Relaxed structures from a DFT study of a free-standing 1.18 nm thick (111) film of Al3Sc (Pm-3m); 5 atomic layers

They can include metastable forms, forms that only their symmetry keeps from distorting, and reference structures, such as a clean host or a free molecule. Many lattices were held, and may come from another functional.

A film (15 Al and 5 Sc atoms), relaxed in PBEsol:
20
Lattice="5.7793 0 0 2.8897 5.0051 0 0 0 24.4" pbc="T T F"
Al 5.779 1.698 7.371
Al 4.36 4.156 7.371
Al 7.199 4.156 7.371
Sc 2.89 1.668 7.536
Al 4.36 2.517 9.806
Al 7.199 2.517 9.806
Al 5.779 4.976 9.806
Sc 0 0 9.862
Al 1.445 0.834 12.2
Al 4.334 0.834 12.2
Al 2.89 3.337 12.2
Sc 5.779 3.337 12.2
Sc 2.89 1.668 14.538
Al 5.779 1.698 14.594
Al 4.36 4.156 14.594
Al 7.199 4.156 14.594
Sc 0 0 16.864
Al 4.36 2.517 17.029
Al 7.199 2.517 17.029
Al 5.779 4.976 17.029

A film (15 Al and 5 Sc atoms), relaxed in r2SCAN:
20
Lattice="5.7793 0 0 2.8897 5.0051 0 0 0 24.4" pbc="T T F"
Al 5.779 1.699 7.363
Al 4.361 4.156 7.363
Al 7.198 4.156 7.363
Sc 2.89 1.668 7.512
Al 4.356 2.515 9.806
Al 7.202 2.515 9.806
Al 5.779 4.98 9.806
Sc 0 0 9.859
Al 1.445 0.834 12.2
Al 4.334 0.834 12.2
Al 2.89 3.337 12.2
Sc 5.779 3.337 12.2
Sc 2.89 1.668 14.541
Al 5.779 1.694 14.594
Al 4.356 4.158 14.594
Al 7.202 4.158 14.594
Sc 0 0 16.888
Al 4.361 2.518 17.037
Al 7.198 2.518 17.037
Al 5.779 4.974 17.037
